Relaxed structures from a DFT study of interstitial H near the interface of HfO2/SiO2 on Si0.75Ge0.25(001) strained to Si

They can include metastable forms and reference structures, such as a clean host or a free molecule. Learned potentials proposed many of the starting structures, and made any amorphous part.

A periodic cell (Ge22H4Hf33O130Si100), relaxed in r2SCAN:
289
Lattice="10.8885 0 0 0 10.8885 0 1.0626 -0.3853 38.1647" pbc="T T T"
O 2.919 2.753 0.2
O 8.445 8.109 0.156
Si 9.594 9.261 0.199
Si 4.143 3.847 0.27
Si 7.741 1.808 0.445
Si 9.37 3.571 0.433
Si 7.347 6.946 0.423
Si 2.134 7.15 0.366
Si 4.272 9.405 0.403
Si 1.879 1.592 0.66
Si 5.849 2.745 1.561
Si 0.376 8.186 1.558
Si 8.649 0.04 1.658
Ge 8.502 5.363 1.721
Si 3.19 5.526 1.657
Ge 5.764 8.135 1.702
Ge 3.116 -0.01 1.822
Ge 0.203 2.711 1.803
Ge 1.702 4.196 3.018
Si 9.96 6.788 2.991
Ge 7.171 9.604 3.018
Si 4.548 1.409 3.061
Si 7.083 4.065 3.112
Si 1.654 9.493 3.091
Si 9.889 1.266 3.22
Si 4.467 6.782 3.156
Ge 3.089 2.748 4.405
Ge 8.55 8.145 4.388
Si 3.047 8.156 4.448
Si 0.389 -0.043 4.539
Si 5.802 0.025 4.466
Si 8.474 2.695 4.46
Si 5.806 5.438 4.52
Si 0.339 5.487 4.464
Si 1.73 1.372 5.845
Si 7.137 1.359 5.831
Si 4.409 4.106 5.83
Si 9.86 4.083 5.809
Si 1.696 6.815 5.815
Si 7.171 6.813 5.846
Si 4.418 9.536 5.818
Si 9.874 9.505 5.827
Si 3.088 0.03 7.208
Ge 8.499 -0.016 7.203
Si 0.334 2.724 7.197
Ge 5.737 2.702 7.192
Ge 3.041 5.46 7.217
Si 8.528 5.457 7.202
Ge 0.305 8.124 7.215
Si 5.783 8.172 7.202
Si 4.404 1.363 8.628
Si 9.866 1.362 8.579
Si 1.66 4.09 8.592
Ge 7.113 4.113 8.581
Si 4.434 6.813 8.594
Si 9.831 6.784 8.637
Si 7.122 9.52 8.603
Ge 1.683 9.556 8.581
Si 3.05 2.774 9.948
Si 5.793 0.014 9.967
Si 11.151 -0.015 9.961
Ge 8.463 2.685 9.987
Si 0.308 5.43 9.984
Si 5.738 5.453 9.989
Ge 3.065 8.164 9.997
Si 8.464 8.165 9.984
Si 1.654 1.381 11.187
Si 9.797 4.101 11.323
Si 7.082 6.817 11.331
Si 4.465 9.56 11.323
Si 7.094 1.331 11.431
Si 4.404 4.1 11.4
Si 1.652 6.792 11.359
Si 9.792 9.527 11.394
Ge 3.052 0.09 12.563
Ge 11.136 2.64 12.586
Si 3.056 5.518 12.738
Ge 8.421 5.455 12.733
Si 11.181 8.153 12.722
Si 8.417 -0.043 12.831
Si 5.746 2.711 12.803
Ge 5.76 8.182 12.774
Ge 1.633 4.062 13.921
Si 1.719 9.578 13.913
Si 4.369 1.322 14.135
Si 9.831 1.307 14.103
Si 9.817 6.829 14.123
Si 7.054 4.094 14.198
Si 4.298 6.92 14.205
Ge 7.097 9.511 14.376
Si 0.598 0.15 15.326
Si 2.695 2.483 15.268
Si 10.987 5.189 15.283
Si 8.766 2.949 15.367
Si 3.315 8.764 15.414
Si 5.882 5.756 15.461
Si 5.127 10.403 15.455
Si 8.3 7.819 15.644
O 1.632 1.34 15.756
O 9.888 4.07 15.838
O 7.115 6.73 15.918
H 0.875 5.794 16.384
O 3.064 3.284 16.624
O 8.199 2.174 16.69
O 11.225 10.222 16.726
O 5.083 5.427 16.843
H 5.39 -0.064 16.86
O 2.519 8.649 16.878
O 8.938 8.102 17.126
Si 1.301 9.354 17.726
O 6.45 3.575 17.967
O 10.03 5.911 18.139
Si 7.82 2.731 18.168
Si 2.569 3.374 18.163
Si 5.282 4.661 18.248
O 1.041 3.964 18.26
Si 9.797 7.499 18.375
O 11.24 8.234 18.409
O 9.182 3.486 18.671
O 2.66 1.908 18.808
O 3.804 4.237 18.795
Si 10.472 4.495 18.82
O 1.957 10.272 18.882
O 7.348 1.558 19.148
O 5.92 5.585 19.408
Si 2.025 0.764 19.744
O 8.975 7.732 19.775
O 11.393 1.274 20.05
O 6.565 10.108 20.117
Si 7.441 0.573 20.419
O 10.669 4.764 20.388
O 9.043 0.284 20.55
Si 6.276 5.218 20.946
O 2.856 0.582 21.105
Si 10.298 1.05 21.195
O 7.718 4.566 21.242
Si 9.108 8.008 21.373
Hf 5.884 8.85 21.456
O 5.152 4.197 21.552
O 6.252 6.702 21.62
O 10.253 8.998 21.732
O 6.999 1.202 21.826
O 3.12 5.785 21.771
O 9.913 2.436 22.03
Hf 9.612 4.48 21.971
O 4.032 8.262 22.016
O 9.232 6.603 22.232
O 7.748 8.585 22.166
O 2.734 3.162 22.32
Si 3.76 4.398 22.323
O 1.439 7.754 22.254
O 10.928 0.308 22.489
Si 2.89 7.212 22.483
O 5.261 10.317 22.72
Hf 3.079 1.091 23.021
O 11.169 4.816 23.292
Hf 11.474 9.272 23.264
Hf 7.447 6.658 23.44
O 2.475 9.99 23.493
Hf 6.428 0.88 23.717
O 4.823 2.031 23.748
O 1.459 1.836 23.89
O 6.324 5.054 23.914
O 3.691 4.658 23.97
Hf 10.301 1.568 24.099
O 8.722 4.871 24.065
O 8.261 2.011 24.158
O 3.205 7.224 24.164
O 5.746 7.641 24.15
Hf 1.736 3.836 24.331
Hf 4.321 9.206 24.25
Hf 10.287 6.049 24.842
O 11.328 7.834 24.76
O 8.581 7.463 24.9
O 10.472 10.62 24.864
O 6.079 10.145 25.034
Hf 7.355 3.636 25.096
Hf 4.881 5.96 25.105
O 3.614 0.436 25.246
O 10.867 3.08 25.407
O 1.232 5.495 25.605
O 6.437 1.667 25.76
O 5.462 4.072 25.985
O 2.595 3.026 26.05
Hf 2.01 7.321 26.114
O 3.565 8.77 26.131
Hf 4.457 2.257 26.151
O 6.526 6.272 26.428
O 3.612 6.033 26.675
O 9.624 5.996 26.702
O 8.431 9.753 26.653
O 1.292 0.77 26.95
Hf 8.117 7.585 26.89
Hf 10.339 10.426 26.904
Hf 6.629 10.615 26.917
O 7.845 3.758 27.007
O 1.098 9.109 26.967
Hf 2.851 10.456 26.991
O 9.768 1.456 27.179
Hf 0.816 2.714 27.299
O 4.606 0.659 27.57
O 6.318 8.758 27.704
Hf 6.306 4.843 27.937
O 9.781 7.949 28.135
O 4.849 3.212 28.198
O 1.734 6.919 28.193
O 10.266 3.914 28.296
O 7.174 1.033 28.389
Hf 8.711 2.518 28.489
O 2.174 3.799 28.455
O 7.817 6.149 28.596
Hf 3.101 5.56 28.715
Hf 9.763 5.868 28.823
O 2.618 9.662 28.933
O 5.051 6.227 29
O 10.456 10.334 29.006
Hf 11.538 8.528 29.081
Hf 5.477 1.704 29.387
O 0.862 1.838 29.412
O 7.052 3.407 29.516
Hf 5.626 8.21 29.521
O 5.263 10.35 29.876
O 3.576 1.421 30.108
O 10.902 6.948 30.215
O 9.167 1.938 30.379
Hf 2.23 2.983 30.351
O 7.26 8.171 30.475
O 9.21 4.767 30.634
O 2.769 5.027 30.596
Hf 3.415 10.242 30.614
Hf 10.763 0.547 30.662
O 4.158 8.293 30.953
O 0.886 9.349 30.984
O 5.603 2.59 31.41
Hf 7.688 3.253 31.512
O 11.57 3.678 31.477
Si 10.262 4.554 31.815
O 1.72 0.874 31.871
Si 7.612 8.433 32.03
Hf 11.066 7.864 32.234
O 9.754 0.077 32.306
O 6.972 4.943 32.277
O 9.09 7.937 32.307
O 3.204 3.31 32.373
O 7.321 9.977 32.388
O 10.88 5.791 32.644
O 2.136 6.977 32.551
O 7.632 1.673 32.723
Si 4.611 2.596 32.703
O 3.084 9.764 32.764
O 9.364 3.684 32.904
Hf 1.984 4.897 32.94
O 6.465 7.621 32.882
Si 8.304 0.237 32.975
O 4.141 1.069 33.032
Hf 3.84 7.758 33.026
Si 2.654 0.396 33.099
O 4.719 5.962 33.181
Si 6.331 6.007 33.272
O 5.258 3.234 34.066
O 11.142 8.707 34.058
O 11.623 3.688 34.155
Si 10.069 3.609 34.442
O 8.369 0.006 34.601
O 2.111 0.595 34.644
O 2.688 5.255 34.71
O 7.073 5.93 34.723
O 3.351 7.78 34.992
O 9.613 2.239 35.161
O 9.4 4.812 35.289
O 9.255 7.44 35.426
Si 10.759 8.098 35.489
Si 8.412 1.257 35.602
O 6.995 2.039 35.617
Si 5.563 2.706 35.561
Si 8.426 6.059 35.605
Si 2.499 6.545 35.639
O 4.402 1.517 35.794
O 11.807 6.906 35.812
Si 2.959 0.953 35.915
O 5.442 3.733 36.807
O 10.901 9.163 36.759
O 8.619 0.755 37.117
O 2.895 6.026 37.131
O 7.921 5.962 37.156
O 2.356 0.633 37.317
H 10.944 3.558 37.253
H 5.957 9.68 37.387
O 4.171 7.995 38.059

A periodic cell (Ge44H9Hf66O260Si200, net moment 1 μB), relaxed in HSE06:
579
Lattice="10.8885 10.8885 0 -10.8885 10.8885 0 1.0626 -0.3853 38.1647" pbc="T T T"
O 2.542 8.295 0.045
Si 1.985 6.766 0.136
O -8.074 13.63 0.111
O 2.812 13.649 0.106
O -2.58 8.142 0.164
Si 4.016 14.743 0.244
O -2.63 19.029 0.154
Si -1.453 20.149 0.216
Si 1.574 1.72 0.349
H 0.506 6.75 0.326
Si -1.421 9.275 0.263
Si 3.818 9.293 0.303
Si -6.846 9.389 0.307
Si 1.556 12.644 0.344
Si -6.846 14.695 0.256
Si 1.971 17.95 0.306
Si -3.683 6.986 0.422
Si -3.735 17.868 0.395
Si -1.779 3.569 0.523
Si -3.419 12.684 0.518
Si 7.466 12.691 0.511
Si -1.797 14.462 0.509
Si 0.208 19.021 1.514
Ge -5.32 8.176 1.643
Ge 5.48 8.161 1.582
Ge -8.09 10.932 1.581
Si 8.458 10.926 1.65
Ge 2.765 10.961 1.585
Si 5.642 13.663 1.637
Si 3.04 5.436 1.678
Si -2.402 10.942 1.664
Si -5.236 13.634 1.652
Ge -2.637 16.282 1.748
Si 3.033 16.392 1.653
Ge 0.028 2.727 1.777
Ge -2.607 5.393 1.773
Ge 0.023 13.659 1.775
Si 0.028 8.334 1.857
Ge 6.923 9.6 2.942
Ge 1.494 4.188 3.025
Si -9.414 9.515 2.99
Ge -3.903 9.611 2.994
Si -6.63 12.25 2.973
Si 4.256 12.264 2.956
Ge 1.513 15.11 3.011
Si -1.122 17.674 2.966
Si -6.585 6.804 3.119
Si -1.177 6.783 3.094
Si 4.276 6.798 3.113
Si 1.494 9.609 3.104
Si -1.172 1.276 3.188
Si -4.013 4.098 3.158
Si -1.151 12.193 3.196
Si -4.017 14.985 3.156
Ge -2.552 19.046 4.33
Si -2.582 2.712 4.44
Ge 2.886 2.725 4.382
Si -8.014 8.197 4.382
Ge -2.575 8.164 4.435
Si 2.876 8.2 4.405
Si -5.311 10.923 4.402
Si 5.562 10.924 4.387
Si -2.58 13.611 4.442
Ge 2.886 13.628 4.372
Si -5.282 5.476 4.539
Si 0.158 5.488 4.485
Si 5.595 5.476 4.526
Si -10.676 10.836 4.486
Si 0.152 16.4 4.45
Si 0.211 10.904 4.562
Si 1.54 1.359 5.823
Si -1.203 4.083 5.812
Si 4.213 4.104 5.798
Si 6.993 6.834 5.829
Si 1.526 6.852 5.779
Si -6.648 9.545 5.787
Si -1.194 9.53 5.81
Si 9.682 9.512 5.767
Si 4.245 9.551 5.794
Si -3.948 12.26 5.766
Si 6.932 12.252 5.757
Si -1.198 14.993 5.798
Si 4.214 14.996 5.796
Si 1.524 17.744 5.761
Si -3.925 6.827 5.886
Si 1.549 12.302 5.865
Ge 8.314 10.89 7.142
Si 0.167 2.725 7.183
Si -2.527 5.468 7.2
Ge 2.866 5.48 7.18
Si -5.296 8.2 7.21
Ge 0.141 8.152 7.193
Si 5.62 8.2 7.183
Si -7.967 10.928 7.184
Ge -2.577 10.902 7.165
Si 2.925 10.939 7.191
Ge -5.316 13.61 7.156
Ge 5.571 13.606 7.153
Si 0.165 13.655 7.203
Si -2.527 16.368 7.183
Ge 2.86 16.373 7.174
Ge 0.132 19.039 7.172
Si -1.195 1.363 8.536
Si -1.192 12.269 8.543
Ge -3.937 4.116 8.561
Si 1.501 4.105 8.562
Si -6.628 6.818 8.569
Si -1.206 6.799 8.615
Si 4.281 6.82 8.553
Si -3.926 9.543 8.582
Si 6.971 9.54 8.574
Ge -9.37 9.567 8.553
Ge 1.528 9.574 8.561
Si -6.636 12.261 8.596
Si 4.257 12.264 8.603
Ge -3.933 15.013 8.553
Si 1.501 15.016 8.58
Si -1.207 17.692 8.608
Si 2.909 2.795 9.911
Si 0.106 10.899 9.925
Si 5.655 10.92 9.948
Si 10.992 10.892 9.924
Si 2.909 13.689 9.914
Si 0.169 5.449 9.964
Si 5.591 5.474 9.958
Ge -7.977 8.177 9.974
Si -2.569 8.189 9.954
Ge 2.929 8.177 9.966
Si 8.323 8.189 9.954
Si -5.241 10.922 9.952
Ge -2.57 13.595 9.966
Ge 8.32 13.584 9.963
Si 0.165 16.353 9.974
Si 5.585 16.36 9.96
Si 1.514 1.397 11.134
Si 1.516 12.289 11.137
Si -1.223 4.112 11.292
Si -3.945 6.834 11.288
Si 1.526 6.809 11.336
Si 6.947 6.835 11.289
Si -6.556 9.56 11.296
Si 4.34 9.56 11.295
Si -1.224 15.008 11.297
Si 4.269 4.116 11.364
Si -1.233 9.55 11.359
Si 9.655 9.547 11.364
Si -3.927 12.236 11.411
Si 6.965 12.232 11.412
Si 4.267 15.005 11.37
Si 1.517 17.705 11.353
Ge -7.971 10.997 12.512
Ge 2.922 10.996 12.509
Ge 0.136 2.658 12.551
Ge 0.135 13.55 12.552
Ge -2.596 5.479 12.691
Si 2.942 5.54 12.712
Si 0.17 8.186 12.685
Ge -2.597 16.37 12.697
Si 2.94 16.429 12.717
Si 0.165 19.078 12.699
Ge -5.239 8.193 12.757
Ge 5.654 8.194 12.759
Si -2.588 10.868 12.809
Si 8.302 10.866 12.813
Si -5.267 13.627 12.772
Si 5.623 13.624 12.771
Ge 1.532 4.077 13.887
Si -9.28 9.599 13.883
Si 1.609 9.595 13.876
Ge 1.53 14.965 13.891
Si -1.185 6.852 14.071
Si -6.639 12.222 14.075
Si -1.151 12.206 14.069
Si 4.251 12.221 14.074
Si 9.739 12.205 14.071
Si -1.187 17.74 14.081
Si 4.204 6.916 14.192
Si -3.941 14.996 14.162
Si 6.948 14.997 14.158
Si 4.203 17.805 14.195
Ge -3.886 9.523 14.355
Ge 7.003 9.523 14.36
Si 2.607 2.504 15.236
Si -0.013 5.214 15.223
Si 2.607 13.39 15.234
Si -0.014 16.101 15.228
Si 0.519 0.183 15.309
Si -2.214 2.972 15.313
Si 3.225 8.774 15.347
Si 0.518 11.067 15.303
Si -2.215 13.858 15.317
Si -7.662 8.775 15.35
Si -5.867 10.425 15.394
Si 5.02 10.424 15.395
Si -5.075 5.761 15.454
Si 5.812 5.762 15.456
Si -2.665 7.829 15.633
Si 8.221 7.829 15.639
O 1.528 1.389 15.745
O 1.53 12.271 15.74
O -1.114 4.107 15.783
O -1.115 14.993 15.787
O -3.853 6.749 15.894
O 7.032 6.75 15.9
H 0.748 5.824 16.332
H 0.748 16.709 16.337
O 3.045 3.299 16.579
O 3.044 14.184 16.578
O 0.281 10.248 16.707
O -2.749 13.088 16.656
O 8.138 13.094 16.651
O 0.283 21.14 16.714
O 2.45 8.65 16.819
H -5.629 10.851 16.802
H 5.258 10.855 16.802
O 2.453 19.54 16.823
O 5.099 5.396 16.874
O 5.105 16.283 16.874
O -2.009 8.065 17.125
O -2.01 18.956 17.129
Si 1.257 9.365 17.676
Si 1.26 20.254 17.68
Si 2.576 3.38 18.121
Si 2.575 14.267 18.12
O -4.434 14.43 18.066
O 6.456 14.43 18.074
O 1.056 3.979 18.231
O -0.861 5.912 18.169
Si -3.045 13.604 18.158
Si 7.845 13.605 18.155
O 1.054 14.867 18.229
O -0.861 16.801 18.171
Si 5.298 4.647 18.28
Si 5.298 15.535 18.281
Si -1.114 7.498 18.361
O 0.313 8.254 18.374
Si -1.112 18.387 18.363
O 0.316 19.142 18.375
O -1.676 3.471 18.633
O -1.678 14.36 18.635
O -8.226 12.792 18.743
O 2.66 12.792 18.744
O 3.81 4.215 18.791
Si -0.398 4.487 18.804
O -8.937 10.263 18.834
O 1.948 10.264 18.829
O 3.809 15.103 18.789
Si -0.399 15.374 18.804
O -3.434 12.385 19.118
O 7.46 12.379 19.109
O 5.933 5.573 19.447
O -4.961 5.574 19.451
Si -8.833 11.642 19.678
Si 2.05 11.641 19.677
O -1.887 7.743 19.793
O -1.883 18.633 19.795
O 0.554 1.261 20.049
O 0.548 12.148 20.047
O -4.232 10.071 20.132
O 6.663 10.067 20.125
O -0.181 4.713 20.375
Si -3.367 11.432 20.406
Si 7.528 11.428 20.397
O -0.178 15.6 20.375
O -1.775 11.14 20.605
O 9.12 11.136 20.598
Si -4.514 5.186 20.961
O -7.968 11.462 21.023
O 2.915 11.462 21.022
Si -4.51 16.075 20.958
Si -0.509 1.022 21.213
O -3.074 4.531 21.238
Si -0.511 11.911 21.215
O -3.07 15.419 21.236
Si -1.7 7.981 21.387
Si -1.694 18.871 21.388
Hf -4.896 8.791 21.456
Hf 5.998 8.791 21.45
O -5.615 15.05 21.587
O 5.273 15.048 21.594
O -4.516 6.656 21.665
O 6.378 6.657 21.66
O 3.241 5.761 21.817
O -0.537 8.938 21.77
O -3.828 12.094 21.795
O 7.066 12.093 21.785
O 3.244 16.646 21.832
O -0.53 19.825 21.773
Hf -1.186 4.454 21.985
O -6.738 8.225 22.043
O 4.153 8.226 22.028
Hf -1.184 15.343 21.985
O -0.865 2.405 22.055
O -0.864 13.294 22.059
O -1.579 6.567 22.23
O -3.043 8.555 22.205
O 7.85 8.556 22.204
O -1.574 17.456 22.229
O 2.852 3.146 22.325
Si 3.882 4.372 22.343
O 1.556 7.708 22.298
O 2.849 14.034 22.33
O 1.556 18.591 22.314
Si 3.883 15.256 22.354
O 0.142 0.27 22.493
Si 3.015 7.191 22.519
O 0.143 11.16 22.493
Si 3.015 18.075 22.534
O -5.481 10.255 22.737
O 5.409 10.257 22.727
Hf -7.751 11.92 22.931
Hf 3.136 11.92 22.931
O 0.385 4.799 23.302
Hf 0.697 9.232 23.283
O 0.387 15.688 23.304
Hf 0.698 20.122 23.291
O -8.295 9.958 23.442
O 2.593 9.955 23.437
Hf -3.316 6.63 23.488
Hf -3.311 17.519 23.483
Hf -4.311 11.728 23.685
Hf 6.577 11.733 23.674
O -5.998 12.82 23.737
O 4.892 12.825 23.725
O 1.582 1.814 23.868
O 1.582 12.701 23.874
O 3.837 4.606 23.995
O -4.421 5.003 23.984
O 3.839 15.485 24.009
O -4.418 15.89 23.97
Hf -0.454 1.537 24.106
O -2.037 4.858 24.104
Hf -0.454 12.425 24.111
O -2.035 15.749 24.104
O 3.348 7.214 24.191
O -5.012 7.602 24.209
O 5.88 7.604 24.2
O -2.484 12.866 24.16
O 8.405 12.866 24.158
O 3.348 18.096 24.206
Hf 1.844 3.825 24.323
Hf -6.447 9.189 24.288
Hf 4.444 9.191 24.277
Hf 1.841 14.712 24.329
O 0.572 7.822 24.81
O 0.576 18.714 24.822
Hf -0.464 6.025 24.883
O -2.159 7.433 24.941
O -0.247 10.604 24.891
O 10.645 10.607 24.893
Hf -0.46 16.917 24.881
O -2.154 18.326 24.935
O 6.225 10.151 25.04
Hf 5.045 5.911 25.133
O -4.666 10.144 25.052
Hf 5.04 16.8 25.15
O -7.173 11.208 25.23
O 3.716 11.216 25.214
Hf -3.391 14.49 25.167
Hf 7.499 14.49 25.173
O 0.117 3.06 25.409
O 0.118 13.948 25.414
O 1.377 5.479 25.605
O 1.378 16.366 25.609
O -4.313 12.556 25.686
O 6.575 12.56 25.679
Hf -6.348 13.064 25.87
Hf 4.538 13.074 25.857
O 2.717 2.997 26.033
O 2.714 13.889 26.045
O -5.303 14.889 26.078
O 5.586 14.889 26.09
Hf 2.155 7.314 26.155
O -7.177 8.764 26.187
O 3.71 8.77 26.176
Hf 2.157 18.195 26.171
O -4.186 6.259 26.485
O 6.712 6.251 26.472
O 3.755 6.024 26.643
O -2.276 9.757 26.677
O 8.617 9.763 26.675
O 3.757 16.906 26.67
O -1.095 5.989 26.762
O -1.097 16.877 26.758
Hf -2.581 7.571 26.94
Hf 8.31 7.571 26.93
Hf -0.358 10.417 26.945
Hf 10.535 10.419 26.947
Hf -4.062 10.628 26.914
Hf 6.834 10.644 26.898
O 1.466 0.762 27.011
O 1.283 9.112 27.023
O 1.46 11.655 27.007
O 1.286 19.999 27.034
O -2.897 3.745 27.067
Hf -7.863 10.456 27.075
Hf 3.022 10.467 27.057
O -2.896 14.626 27.062
O -0.951 1.449 27.198
O -0.952 12.335 27.195
Hf 0.939 2.699 27.303
Hf 0.944 13.592 27.314
O -6.183 11.764 27.506
O 4.694 11.785 27.495
O -4.369 8.805 27.726
O 6.51 8.812 27.686
Hf -4.366 15.79 28.044
Hf -4.37 4.911 28.053
O 1.949 6.89 28.213
O -0.906 7.924 28.178
O 1.943 17.776 28.225
O -0.909 18.811 28.175
O -3.615 12.012 28.337
O 7.27 12.026 28.328
O -0.492 3.905 28.357
O -0.496 14.792 28.353
O 2.255 3.762 28.453
Hf -2.006 13.373 28.534
Hf 8.884 13.38 28.537
O 2.25 14.665 28.477
Hf 3.386 5.452 28.612
O -5.966 14.542 28.607
O 4.917 14.565 28.626
O -2.857 6.166 28.702
Hf 3.386 16.349 28.654
O -2.858 17.051 28.697
Hf -0.923 5.85 28.904
Hf -0.925 16.736 28.9
O -5.66 6.386 29.007
O 5.227 6.381 28.977
O -8.111 9.7 29.038
O 2.768 9.721 29.018
O -0.258 10.317 29.025
O 10.627 10.316 29.027
Hf 0.838 8.499 29.133
Hf 0.835 19.387 29.135
Hf -5.276 12.755 29.357
Hf 5.61 12.768 29.353
O 0.929 1.849 29.507
Hf 5.789 8.32 29.51
O 0.93 12.746 29.515
Hf -5.087 8.314 29.562
O -3.582 14.336 29.562
O 7.306 14.343 29.566
O -5.463 10.458 29.805
O 5.421 10.482 29.779
O -7.141 12.37 30.046
O 3.745 12.395 30.047
Hf 2.373 2.945 30.334
O 0.187 6.925 30.269
O 0.181 17.811 30.268
O -1.613 12.738 30.423
O 9.275 12.748 30.425
Hf 2.364 13.849 30.359
O 2.921 5.08 30.489
O -3.471 8.197 30.545
O 7.399 8.222 30.501
O 2.899 15.984 30.536
Hf -7.256 10.344 30.68
Hf 3.626 10.37 30.651
Hf 0.018 11.359 30.739
Hf 10.9 11.361 30.741
O -1.343 4.636 30.911
O -1.332 15.516 30.902
O 4.422 8.473 30.989
O 0.907 9.349 31.042
O 0.901 20.23 31.044
O -6.451 8.46 31.059
O -5.017 13.36 31.404
O 5.863 13.382 31.402
Hf -2.944 14.1 31.553
Hf 7.936 14.117 31.557
O 1.965 11.729 31.749
O 1.954 0.828 31.754
O 1.076 3.681 31.779
O 1.073 14.559 31.823
Si -0.291 4.479 32.116
Si -3.142 8.406 32.109
Si 7.729 8.403 32.069
Si -0.298 15.366 32.121
O 3.525 3.367 32.188
O 3.521 14.27 32.219
O -3.784 15.791 32.225
O -3.79 4.91 32.261
Hf 0.307 7.854 32.317
O -1.707 18.723 32.339
Hf 0.282 18.738 32.3
O 2.428 7.205 32.36
O -1.68 7.866 32.395
O -0.978 10.973 32.447
O 9.886 10.976 32.437
O 2.413 18.084 32.421
Hf 2.532 5.18 32.542
O 7.475 9.942 32.463
O -3.399 9.951 32.475
Hf 2.516 16.058 32.617
Si -6.052 13.472 32.666
Si 4.842 13.486 32.674
O 0.37 5.797 32.756
O -7.658 9.821 32.847
O 3.253 9.834 32.812
O -3.05 12.579 32.803
O 7.822 12.583 32.792
O 0.359 16.682 32.77
O -4.345 7.588 32.923
O 6.518 7.576 32.869
O 4.757 5.93 33.027
Hf 4.111 7.941 33.03
O -6.631 11.993 33.031
O 4.269 12.006 33.042
Hf -6.816 7.932 33.128
Si -2.449 11.123 33.093
Si 8.416 11.123 33.082
Si -8.135 11.341 33.14
Si 2.768 11.348 33.134
O 4.775 16.84 33.134
O -1.081 3.559 33.23
Si 6.397 5.923 33.215
O -1.109 14.454 33.226
Si -4.464 5.943 33.268
O -5.465 14.182 34.013
O 5.432 14.197 34.017
O 0.427 8.615 34.148
O 0.293 19.587 34.094
O 1.935 0.744 34.462
O 2.487 5.178 34.486
O 1.939 11.645 34.451
O 2.45 16.081 34.577
O -3.701 16.726 34.637
O -3.62 5.86 34.663
O -2.591 10.927 34.714
O 8.252 10.928 34.703
Si -0.877 3.384 34.887
O 3.527 7.619 34.89
Si -0.903 14.296 34.886
O 3.419 18.491 34.981
O 0.644 2.841 35.24
O 0.624 13.745 35.224
O 8.817 13.344 35.41
O -2.085 13.361 35.425
O -1.265 15.772 35.42
O -1.629 18.326 35.399
O 3.499 2.485 35.504
O -1.217 4.849 35.452
Si 2.629 6.406 35.51
O -1.466 7.382 35.469
O 3.485 13.397 35.491
Si -5.766 13.634 35.537
Si 5.107 13.662 35.539
Si -0.138 19.004 35.526
Si 1.971 1.906 35.6
Si -2.328 6.027 35.644
Si 0.034 8.041 35.597
O -4.683 12.404 35.627
Si 1.956 12.814 35.586
Si -2.407 16.925 35.608
Si 2.443 17.329 35.6
Si -3.072 12.097 35.716
Si 7.805 12.104 35.714
O 6.198 12.443 35.658
O 0.936 17.853 35.877
O 1.155 6.924 35.971
O 3.325 5.761 36.825
O 0.051 9.114 36.849
O -5.412 14.577 36.82
O 5.426 14.643 36.804
O -0.101 20.064 36.786
O 1.852 12.126 37.046
O 1.864 1.208 37.055
O -2.983 5.968 37.127
O 2.835 16.756 37.073
O -3.034 16.853 37.1
H 5.421 9.37 37.163
O -2.787 11.654 37.233
O 8.098 11.658 37.227
H -5.142 9.588 37.265
H -0.223 3.624 37.37
H -0.24 14.504 37.351
O -6.903 7.915 37.999
